Relaxed structures: Fm-3m NaBr(100) on Fm-3m MgO(100)

5 cells of NaBr(100) on 10 of MgO(100), with [031] along [01-2]; the film is strained by +0.5% and +0.5% in the plane and +0.1% along its normal. The learned potential PET-MAD placed the film on the substrate, for up to three pairs of terminations. DFT then relaxed up to 6 Å on each side of the interface, with the rest of the substrate held and the rest of the film rigid, and the same atoms of each slab alone.

The interface (35 Br, 90 Mg, 35 Na and 90 O atoms), relaxed in r2SCAN+rVV10:
250
Lattice="2.9591 8.8772 0 -8.8772 2.9591 0 0 0 51.2" pbc="T T F"
O -4.441 1.479 6.792
O -1.482 1.479 6.792
Mg -5.921 2.959 6.808
Mg -2.962 2.959 6.808
Mg -0.003 2.959 6.808
O -7.4 4.438 6.792
O -4.441 4.438 6.792
O -1.482 4.438 6.792
O 1.477 4.438 6.792
Mg -5.921 5.918 6.808
Mg -2.962 5.918 6.808
Mg -0.003 5.918 6.808
O -4.441 7.397 6.792
O -1.482 7.397 6.792
O 1.477 7.397 6.792
Mg -5.921 8.877 6.808
Mg -2.962 8.877 6.808
Mg -0.003 8.877 6.808
Mg 2.956 8.877 6.808
O -4.441 10.357 6.792
Mg -4.441 1.479 8.896
Mg -1.482 1.479 8.896
O -5.921 2.959 8.915
O -2.962 2.959 8.915
O -0.003 2.958 8.915
Mg -7.4 4.439 8.896
Mg -4.441 4.439 8.896
Mg -1.482 4.439 8.896
Mg 1.477 4.439 8.896
O -5.921 5.918 8.915
O -2.962 5.918 8.915
O -0.003 5.918 8.915
Mg -4.441 7.397 8.896
Mg -1.482 7.397 8.896
Mg 1.477 7.397 8.896
O -5.921 8.877 8.915
O -2.962 8.877 8.915
O -0.003 8.877 8.915
O 2.956 8.877 8.915
Mg -4.441 10.357 8.896
O -1.481 1.479 11.008
Mg -5.92 2.959 10.991
Mg -2.961 2.959 10.991
Mg -0.002 2.959 10.991
O -7.399 4.438 11.008
O -4.44 4.438 11.008
O -1.481 4.438 11.008
O 1.478 4.438 11.008
Mg -5.92 5.918 10.991
Mg -2.961 5.918 10.991
Mg -0.002 5.918 10.991
O -4.44 7.397 11.008
O -1.481 7.397 11.008
O 1.478 7.397 11.008
Mg -5.92 8.877 10.991
Mg -2.961 8.877 10.991
Mg -0.002 8.877 10.991
Mg 2.957 8.877 10.991
O -4.44 10.356 11.008
O -1.481 10.356 11.008
O 0 0 13.091
Mg -4.439 1.48 13.091
Mg -1.48 1.48 13.091
O -5.918 2.959 13.091
O -2.959 2.959 13.091
O 0 2.959 13.091
Mg -7.398 4.439 13.091
Mg -4.439 4.439 13.091
Mg -1.48 4.439 13.091
Mg 1.48 4.439 13.091
O -5.918 5.918 13.091
O -2.959 5.918 13.091
O 0 5.918 13.091
Mg -4.439 7.398 13.091
Mg -1.479 7.398 13.091
Mg 1.48 7.398 13.091
O -5.918 8.877 13.091
O -2.959 8.877 13.091
O 0 8.877 13.091
Mg -4.439 10.357 13.091
Mg 0 0 15.183
O -4.439 1.48 15.183
O -1.48 1.48 15.183
Mg -5.918 2.959 15.183
Mg -2.959 2.959 15.183
Mg 0 2.959 15.183
O -7.398 4.439 15.183
O -4.439 4.439 15.183
O -1.48 4.439 15.183
O 1.48 4.439 15.183
Mg -5.918 5.918 15.183
Mg -2.959 5.918 15.183
Mg 0 5.918 15.183
O -4.439 7.398 15.183
O -1.479 7.398 15.183
O 1.48 7.398 15.183
Mg -5.918 8.877 15.183
Mg -2.959 8.877 15.183
Mg 0 8.877 15.183
O -4.439 10.357 15.183
O 0 0 17.276
Mg -4.439 1.479 17.276
Mg -1.48 1.48 17.276
O -5.918 2.959 17.276
O -2.959 2.959 17.276
O 0 2.959 17.276
Mg -7.398 4.439 17.276
Mg -4.439 4.439 17.276
Mg -1.48 4.439 17.276
Mg 1.48 4.439 17.276
O -5.918 5.918 17.276
O -2.959 5.918 17.276
O 0 5.918 17.276
Mg -4.439 7.398 17.276
Mg -1.479 7.398 17.276
Mg 1.48 7.398 17.276
O -5.918 8.877 17.276
O -2.959 8.877 17.276
O 0 8.877 17.276
Mg -4.439 10.357 17.276
O -1.487 1.478 19.373
Mg -5.914 2.953 19.37
Mg -2.959 2.959 19.378
Mg -0.004 2.964 19.369
O -7.398 4.438 19.361
O -4.431 4.44 19.373
O -1.481 4.446 19.38
O 1.478 4.446 19.372
Mg -5.912 5.922 19.369
Mg -2.953 5.922 19.384
Mg -0.004 5.924 19.383
O -4.431 7.399 19.38
O -1.479 7.398 19.389
O 1.472 7.397 19.38
Mg -5.918 8.877 19.378
Mg -2.955 8.872 19.384
Mg -0.006 8.874 19.384
Mg 2.953 8.873 19.37
O -4.437 10.35 19.374
O -1.479 10.349 19.381
O -5.916 2.947 21.444
O -0.003 2.969 21.439
Mg -7.398 4.438 21.431
O -5.907 5.92 21.44
O 2.948 8.874 21.443
Mg -1.488 1.481 21.471
O -2.96 2.958 21.473
Mg -4.431 4.436 21.47
Mg -1.476 4.448 21.495
Mg 1.482 4.446 21.467
O -2.946 5.924 21.511
O -0.005 5.932 21.51
Mg -4.428 7.394 21.497
Mg -1.479 7.398 21.528
Mg 1.471 7.401 21.498
O -5.917 8.877 21.473
O -2.953 8.864 21.515
O -0.013 8.872 21.515
Mg -4.44 10.349 21.473
Mg -1.483 10.347 21.5
Mg 0.025 2.948 23.495
Mg -8.865 2.985 23.502
Mg -5.944 2.973 23.504
O -7.399 4.44 23.483
Mg -5.931 5.893 23.496
O -4.456 1.504 23.639
O -1.457 1.5 23.564
Mg -2.958 2.961 23.557
O -4.461 4.421 23.562
O -1.461 4.417 23.623
Mg -2.978 5.886 23.643
Mg 0.032 5.896 23.642
O -7.379 7.375 23.557
O -4.461 7.378 23.63
O 1.503 7.413 23.631
Mg -5.919 8.875 23.557
O -4.458 10.378 23.569
Mg -2.99 8.895 23.654
Mg 0.021 8.907 23.653
O -1.478 7.395 23.792
Na -1.456 7.354 26.433
Br -3.228 5.017 26.691
Br 0.876 5.572 26.693
Br -3.78 9.129 26.69
Br 0.329 9.673 26.691
Na -4.953 2.587 26.773
Na -0.902 3.22 26.794
Br -7.363 4.385 26.751
Na -5.57 6.803 26.788
Na -6.204 10.854 26.78
Br -1.451 7.347 29.617
Br -4.979 2.622 29.664
Br -0.875 3.192 29.67
Na -7.365 4.386 29.664
Na -3.219 5.01 29.656
Na 0.885 5.579 29.656
Br -5.603 6.775 29.668
Na -3.784 9.117 29.657
Na 0.319 9.68 29.658
Br -6.173 10.879 29.667
Na -5 2.612 32.603
Na -0.857 3.204 32.603
Br -7.367 4.387 32.603
Br -3.224 4.979 32.603
Br 0.918 5.571 32.603
Na -5.592 6.755 32.603
Na -1.449 7.346 32.603
Br -3.816 9.122 32.603
Br 0.327 9.714 32.603
Na -6.184 10.897 32.603
Br -5 2.612 35.55
Br -0.857 3.204 35.55
Na -7.367 4.387 35.55
Na -3.224 4.979 35.55
Na 0.918 5.571 35.55
Br -5.592 6.755 35.55
Br -1.449 7.346 35.55
Na -3.816 9.122 35.55
Na 0.327 9.714 35.55
Br -6.184 10.897 35.55
Na -5 2.612 38.497
Na -0.857 3.204 38.497
Br -7.367 4.387 38.497
Br -3.224 4.979 38.497
Br 0.918 5.571 38.497
Na -5.592 6.755 38.497
Na -1.449 7.346 38.497
Br -3.816 9.122 38.497
Br 0.327 9.714 38.497
Na -6.184 10.897 38.497
Br -5 2.607 41.428
Br -0.857 3.199 41.428
Br -5.592 6.75 41.428
Br -1.449 7.342 41.428
Br -6.184 10.893 41.428
Na -7.357 4.389 41.463
Na -3.215 4.98 41.463
Na 0.928 5.572 41.463
Na -3.807 9.123 41.463
Na 0.336 9.715 41.463
Na -4.996 2.607 44.322
Na -0.853 3.199 44.322
Na -5.588 6.75 44.322
Na -1.445 7.341 44.322
Na -6.18 10.892 44.322
Br -7.365 4.38 44.45
Br -3.222 4.972 44.45
Br 0.92 5.564 44.45
Br -3.814 9.115 44.45
Br 0.329 9.706 44.45

The strained slab of Fm-3m NaBr(100) alone (35 Br and 35 Na atoms), relaxed in r2SCAN+rVV10:
70
Lattice="2.9591 8.8772 0 -8.8772 2.9591 0 0 0 32" pbc="T T F"
Br -7.361 4.38 7.102
Br -3.217 4.971 7.105
Br 0.926 5.564 7.105
Br -3.81 9.115 7.105
Br 0.333 9.708 7.105
Na -4.992 2.605 7.232
Na -0.847 3.199 7.233
Na -5.582 6.745 7.232
Na -1.441 7.342 7.234
Na -6.176 10.891 7.232
Br -4.999 2.608 10.123
Br -0.854 3.199 10.123
Na -7.364 4.382 10.078
Na -3.22 4.975 10.082
Na 0.922 5.567 10.08
Br -5.59 6.749 10.122
Br -1.447 7.342 10.12
Na -3.812 9.117 10.081
Na 0.329 9.709 10.081
Br -6.182 10.894 10.122
Na -4.999 2.613 13.051
Na -0.856 3.205 13.051
Br -7.366 4.389 13.051
Br -3.223 4.98 13.051
Br 0.92 5.572 13.051
Na -5.59 6.756 13.051
Na -1.448 7.348 13.051
Br -3.815 9.123 13.051
Br 0.328 9.715 13.051
Na -6.182 10.899 13.051
Br -4.999 2.613 15.998
Br -0.856 3.205 15.998
Na -7.366 4.389 15.998
Na -3.223 4.98 15.998
Na 0.92 5.572 15.998
Br -5.59 6.756 15.998
Br -1.448 7.348 15.998
Na -3.815 9.123 15.998
Na 0.328 9.715 15.998
Br -6.182 10.899 15.998
Na -4.999 2.613 18.944
Na -0.856 3.205 18.944
Br -7.366 4.389 18.944
Br -3.223 4.98 18.944
Br 0.92 5.572 18.944
Na -5.59 6.756 18.944
Na -1.448 7.348 18.944
Br -3.815 9.123 18.944
Br 0.328 9.715 18.944
Na -6.182 10.899 18.944
Br -4.999 2.609 21.875
Br -0.856 3.201 21.875
Na -7.356 4.39 21.911
Na -3.213 4.982 21.911
Na 0.929 5.574 21.911
Br -5.59 6.752 21.875
Br -1.448 7.343 21.875
Na -3.805 9.124 21.911
Na 0.337 9.716 21.911
Br -6.182 10.894 21.875
Na -4.995 2.608 24.77
Na -0.852 3.2 24.77
Na -5.586 6.751 24.77
Na -1.444 7.343 24.77
Na -6.178 10.894 24.77
Br -7.364 4.381 24.898
Br -3.221 4.973 24.898
Br 0.922 5.565 24.898
Br -3.813 9.116 24.898
Br 0.33 9.708 24.898
